Relaxed structures: P42/mnm MgF2(101) on Pnma BeAl2O4(100)

1 cell of MgF2(101) on 1 of BeAl2O4(100), with [010] along [001]; the film is strained by −0.6% and −3.7% in the plane and +1.9% along its normal. The learned potential PET-MAD placed the film on the substrate, for up to three pairs of terminations. DFT then relaxed up to 6 Å on each side of the interface, with the rest of the substrate held and the rest of the film rigid, and the same atoms of each slab alone.

The interface (16 Al, 8 Be, 32 F, 16 Mg and 32 O atoms), relaxed in r2SCAN+rVV10:
104
Lattice="4.4146 0 0 0 5.4603 0 0 0 51.84" pbc="T T F"
O 3.308 0.085 6.699
O 3.307 2.645 6.7
Al 2.491 4.096 6.715
Be 2.554 1.365 7.271
O 1.054 1.364 7.537
O 1.066 4.095 7.637
Al 0.044 0.066 8.247
Al 0.044 2.663 8.247
O 3.315 1.365 8.905
O 3.457 4.095 9.056
Be 1.917 4.094 9.279
O 1.133 2.83 9.835
O 1.133 5.359 9.835
Al 2.197 1.364 10.384
Al 4.389 4.095 10.828
O 3.34 0.083 11.422
O 3.34 2.647 11.422
O 1.267 1.365 12.107
Be 4.123 1.365 12.083
O 1.067 4.095 12.325
Al 2.207 0 12.954
Al 2.207 2.73 12.954
O 3.348 1.365 13.584
Be 0.291 4.095 13.825
O 3.148 4.095 13.802
O 1.075 2.813 14.486
O 1.075 5.377 14.486
Al 0.022 1.365 15.087
Al 2.23 4.095 15.51
O 3.282 0.083 16.111
O 3.282 2.647 16.111
O 0.941 1.365 16.796
Be 2.499 1.365 16.772
O 1.141 4.095 17.014
Al 0 0 17.643
Al 0 2.73 17.643
O 3.274 1.365 18.272
Be 1.916 4.095 18.514
O 3.474 4.095 18.49
O 1.133 2.813 19.175
O 1.133 5.377 19.175
Al 2.185 1.364 19.768
Al 4.398 4.099 20.216
O 3.337 0.098 20.756
O 3.338 2.635 20.753
Be 4.118 1.365 21.35
O 1.253 1.362 21.547
O 1.095 4.106 21.739
Al 2.254 2.791 22.34
Al 2.258 5.404 22.354
O 3.307 1.37 22.901
O 3.266 4.095 23.027
Be 0.35 4.094 23.335
O 1.16 2.792 23.949
Al 0.187 1.402 24.012
O 1.053 5.387 24.019
F 3.851 1.331 25.588
F 3.376 4.062 25.664
Mg 0.403 5.107 26.218
Mg 2.488 2.559 26.278
F 1.664 0.907 26.964
F 1.154 3.587 27.117
F 3.35 2.435 28.077
F 3.9 5.199 28.068
Mg 2.505 0.844 28.836
Mg 0.266 3.59 28.884
F 1.158 1.997 29.645
F 1.646 4.726 29.646
F 3.369 0.795 30.648
F 3.837 3.526 30.667
Mg 0.292 1.951 31.45
Mg 2.499 4.681 31.449
F 1.159 0.365 32.238
F 1.63 3.096 32.24
F 3.84 1.88 33.237
F 3.368 4.61 33.235
Mg 0.292 0.294 34.026
Mg 2.499 3.025 34.025
F 1.63 1.44 34.815
F 1.159 4.169 34.814
F 3.84 0.224 35.812
F 3.368 2.953 35.811
Mg 2.499 1.368 36.6
Mg 0.292 4.098 36.601
F 1.159 2.512 37.389
F 1.63 5.244 37.391
F 3.368 1.297 38.386
F 3.84 4.028 38.388
Mg 0.292 2.442 39.176
Mg 2.499 5.172 39.176
F 1.159 0.856 39.965
F 1.63 3.587 39.966
F 3.834 2.385 40.965
F 3.369 5.12 40.966
Mg 0.272 0.813 41.763
Mg 2.521 3.544 41.762
F 1.628 1.964 42.508
F 1.167 4.697 42.509
F 3.848 0.754 43.608
F 3.361 3.485 43.609
Mg 2.376 1.871 44.319
Mg 0.42 4.601 44.318
F 1.654 0.33 45.142
F 1.139 3.059 45.14

The strained slab of P42/mnm MgF2(101) alone (32 F and 16 Mg atoms), relaxed in r2SCAN+rVV10:
48
Lattice="4.4146 0 0 0 5.4603 0 0 0 33.6" pbc="T T F"
F 3.884 1.343 6.976
F 3.339 4.074 6.977
Mg 2.633 2.521 7.784
Mg 0.177 5.251 7.784
F 1.657 0.898 8.495
F 1.155 3.63 8.496
F 3.376 2.421 9.596
F 3.848 5.151 9.595
Mg 2.489 0.84 10.342
Mg 0.322 3.57 10.342
F 1.173 1.998 11.144
F 1.638 4.728 11.143
F 3.376 0.796 12.14
F 3.849 3.525 12.14
Mg 0.303 1.951 12.938
Mg 2.51 4.681 12.938
F 1.17 0.365 13.727
F 1.641 3.096 13.728
F 3.851 1.88 14.726
F 3.378 4.609 14.724
Mg 0.303 0.294 15.514
Mg 2.51 3.025 15.513
F 1.641 1.44 16.304
F 1.17 4.169 16.302
F 3.851 0.224 17.301
F 3.378 2.953 17.299
Mg 2.51 1.368 18.089
Mg 0.303 4.098 18.089
F 1.17 2.512 18.878
F 1.641 5.243 18.879
F 3.378 1.296 19.875
F 3.851 4.027 19.876
Mg 0.303 2.441 20.665
Mg 2.51 5.172 20.664
F 1.17 0.855 21.453
F 1.641 3.587 21.455
F 3.844 2.385 22.453
F 3.38 5.119 22.454
Mg 0.283 0.813 23.251
Mg 2.531 3.543 23.251
F 1.638 1.964 23.996
F 1.177 4.696 23.997
F 3.858 0.754 25.097
F 3.372 3.484 25.097
Mg 2.386 1.871 25.807
Mg 0.43 4.601 25.806
F 1.664 0.329 26.631
F 1.149 3.059 26.629
